Relaxed structures: Nb7Mn6

Films of Nb7Mn6 with (10-11) faces were cut to different thicknesses. Each has the bulk's composition, and bare surfaces. The in-plane lattice was held at the bulk's, and all atoms relaxed.

Nb7Mn6 (R-3m), spin-polarized, relaxed in PBEsol:
{"group": "R-3m", "cell": {"a": 4.913, "c": 26.737}, "sites": [["Mn", "18h", 0.0087, 0.5044, 0.4106], ["Nb", "3a", 0, 0, 0], ["Nb", "6c", 0, 0, 0.1677], ["Nb", "6c", 0, 0, 0.3492], ["Nb", "6c", 0, 0, 0.4509]]}

The (10-11) surface of Nb7Mn6 (R-3m), 4.2 Å film, spin-polarized, relaxed in r2SCAN:
13
Lattice="9.3923 -0.0781 0 -1.3404 4.9142 0 0 0 16.7936" pbc="T T F"
Mn 6.287 1.715 6.576
Nb 4.37 3.832 6.852
Nb 6.97 4.541 7.088
Mn 1.142 1.617 7.74
Mn 0.464 4.101 7.74
Nb 3.945 1.076 7.793
Nb 8.073 2.202 8.397
Nb 2.809 3.406 9.001
Mn 6.29 0.381 9.053
Mn 5.612 2.866 9.053
Nb 7.836 4.777 9.706
Nb 2.384 0.65 9.942
Mn 0.467 2.767 10.218

The (10-11) surface of Nb7Mn6 (R-3m), 4.2 Å film, spin-polarized, relaxed in PBEsol:
13
Lattice="9.353 0.0051 0 -1.2927 4.7394 0 0 0 16.7936" pbc="T T F"
Mn 6.395 1.744 6.537
Nb 4.63 3.809 6.719
Nb 7.371 4.556 7.097
Nb 3.897 1.063 7.737
Mn 1.25 1.574 8.127
Mn 0.584 4.018 8.127
Nb 8.059 2.198 8.397
Mn 6.181 0.373 8.667
Mn 5.515 2.817 8.667
Nb 2.868 3.328 9.056
Nb 7.454 4.579 9.697
Nb 2.135 0.582 10.074
Mn 0.37 2.647 10.257

The (10-11) surface of Nb7Mn6 (R-3m), 8.4 Å film, spin-polarized, relaxed in r2SCAN:
26
Lattice="9.3923 -0.0781 0 -1.3404 4.9142 0 0 0 20.9989" pbc="T T F"
Mn 6.229 1.699 6.379
Nb 4.292 3.81 6.783
Nb 6.944 4.534 6.905
Mn 1.209 1.631 7.726
Mn 0.529 4.122 7.726
Nb 3.96 1.08 7.792
Nb 8.078 2.203 8.203
Mn 6.391 0.406 8.823
Mn 5.712 2.896 8.823
Nb 2.967 3.449 9.181
Nb 7.621 4.718 9.821
Mn 0.36 2.738 10.048
Nb 2.2 0.6 10.215
Nb 4.575 1.248 10.784
Mn 5.075 4.024 10.951
Nb 7.207 1.966 11.178
Nb 2.468 3.313 11.818
Mn 0.384 1.443 12.176
Mn -0.277 3.867 12.176
Nb 6.749 4.481 12.796
Nb 2.815 0.768 13.207
Mn 5.567 0.217 13.273
Mn 4.906 2.64 13.273
Nb 7.883 2.15 14.094
Nb 1.144 2.952 14.216
Mn 0.546 0.149 14.62

The (10-11) surface of Nb7Mn6 (R-3m), 8.4 Å film, spin-polarized, relaxed in PBEsol:
26
Lattice="9.353 0.0051 0 -1.2927 4.7394 0 0 0 20.9989" pbc="T T F"
Mn 6.241 1.702 6.557
Nb 4.469 3.765 6.814
Nb 7.111 4.485 7
Nb 3.892 1.062 7.796
Mn 1.208 1.527 8.03
Mn 0.523 4.037 8.03
Nb 8.14 2.22 8.242
Mn 6.374 0.464 8.815
Mn 5.727 2.837 8.815
Nb 2.969 3.356 9.136
Nb 7.609 4.621 9.865
Mn 0.411 2.658 10.145
Nb 2.142 0.584 10.304
Nb 4.621 1.261 10.695
Mn 5.059 3.926 10.854
Nb 7.215 1.968 11.134
Nb 2.502 3.228 11.863
Mn 0.39 1.381 12.184
Mn -0.256 3.747 12.184
Nb 6.684 4.369 12.757
Mn 5.556 0.317 12.969
Mn 4.948 2.547 12.969
Nb 2.871 0.783 13.203
Nb 7.713 2.104 13.999
Nb 1.001 2.819 14.185
Mn 0.522 0.142 14.442

The (10-11) surface of Nb7Mn6 (R-3m), 12.6 Å film, spin-polarized, relaxed in r2SCAN:
39
Lattice="9.3923 -0.0781 0 -1.3404 4.9142 0 0 0 25.2042" pbc="T T F"
Mn 6.206 1.693 6.289
Nb 4.273 3.805 6.682
Nb 6.944 4.534 6.821
Mn 1.263 1.644 7.715
Mn 0.582 4.139 7.715
Nb 3.975 1.084 7.76
Nb 8.115 2.213 8.067
Mn 6.403 0.406 8.727
Mn 5.723 2.901 8.727
Nb 2.997 3.457 9.144
Nb 7.668 4.731 9.691
Mn 0.403 2.75 9.999
Nb 2.228 0.608 10.248
Nb 4.596 1.254 10.73
Mn 5.087 4.027 10.838
Nb 7.219 1.969 11.029
Nb 2.493 3.32 11.887
Mn 0.404 1.45 12.153
Mn -0.256 3.87 12.153
Nb 6.754 4.482 12.602
Mn 5.712 0.258 13.051
Mn 5.052 2.678 13.051
Nb 2.964 0.808 13.317
Nb 7.63 2.081 14.175
Mn 0.37 0.101 14.366
Nb 0.861 2.875 14.474
Nb 3.228 3.52 14.956
Mn 5.053 1.378 15.206
Nb 5.841 4.233 15.513
Nb 2.459 0.671 16.06
Mn -0.266 1.227 16.477
Mn -0.947 3.722 16.477
Nb 6.734 1.837 17.137
Nb 1.481 3.044 17.444
Mn 4.874 -0.011 17.489
Mn 4.194 2.484 17.489
Nb 6.565 4.43 18.384
Nb 1.184 0.323 18.522
Mn 8.643 2.357 18.915

The (10-11) surface of Nb7Mn6 (R-3m), 12.6 Å film, spin-polarized, relaxed in PBEsol:
39
Lattice="9.353 0.0051 0 -1.2927 4.7394 0 0 0 25.2042" pbc="T T F"
Mn 6.21 1.694 6.563
Nb 4.445 3.758 6.827
Nb 7.099 4.482 6.967
Nb 3.887 1.06 7.829
Mn 1.222 1.531 8.033
Mn 0.538 4.041 8.033
Nb 8.145 2.222 8.192
Mn 6.375 0.461 8.82
Mn 5.726 2.839 8.82
Nb 2.956 3.352 9.174
Nb 7.609 4.621 9.792
Mn 0.398 2.655 10.146
Nb 2.15 0.586 10.325
Nb 4.648 1.268 10.726
Mn 5.018 3.915 10.838
Nb 7.221 1.969 11.077
Nb 2.485 3.224 11.916
Mn 0.437 1.422 12.191
Mn -0.194 3.736 12.191
Nb 6.765 4.391 12.602
Mn 5.664 0.301 13.013
Mn 5.032 2.616 13.013
Nb 2.984 0.814 13.288
Nb 7.602 2.073 14.127
Mn 0.451 0.123 14.366
Nb 0.821 2.77 14.479
Nb 3.319 3.451 14.879
Mn 5.071 1.383 15.058
Nb 5.921 4.161 15.412
Nb 2.514 0.686 16.03
Mn -0.257 1.198 16.384
Mn -0.905 3.577 16.384
Nb 6.677 1.821 17.012
Mn 4.247 2.507 17.171
Mn 3.639 4.736 17.171
Nb 1.582 2.978 17.375
Nb 6.431 4.3 18.237
Nb 1.024 0.279 18.377
Mn 8.612 2.349 18.641
